Relaxed crystal structures

BaHgIn3 (I4mm), relaxed in r2SCAN:
{"group": "I4mm", "cell": {"a": 4.895, "c": 12.296}, "sites": [["Ba", "2a", 0, 0, 0], ["Hg", "2a", 0, 0, 0.3892], ["In", "2a", 0, 0, 0.6177], ["In", "4b", 0, 0.5, 0.2561]]}

BaTiSe3 (P63mc), relaxed in r2SCAN:
{"group": "P6_3mc", "cell": {"a": 7.104, "c": 6.062}, "sites": [["Ba", "2b", "1/3", "2/3", 0.76], ["Ti", "2a", 0, 0, 0.0476], ["Se", "6c", 0.168, 0.832, 0.2666]]}

BaTiTe3 (Cmc21), relaxed in r2SCAN:
{"group": "Cmc2_1", "cell": {"a": 7.689, "b": 13.23, "c": 6.409}, "sites": [["Ba", "4a", 0, 0.1621, 0], ["Ti", "4a", 0, 0.4764, 0.2483], ["Te", "4a", 0, 0.3292, 0.526], ["Te", "8b", 0.2473, 0.0866, 0.487]]}

BaTiSe3 (Pna21), relaxed in r2SCAN:
{"group": "Pna2_1", "cell": {"a": 12.305, "b": 7.091, "c": 6.051}, "sites": [["Ba", "4a", 0.6648, -0.0055, 0], ["Ti", "4a", 0.0227, 0.0165, 0.2409], ["Se", "4a", 0.0828, 0.2508, 0.5136], ["Se", "4a", 0.0823, 0.752, 0.502], ["Se", "4a", 0.8288, 0.9968, 0.4858]]}
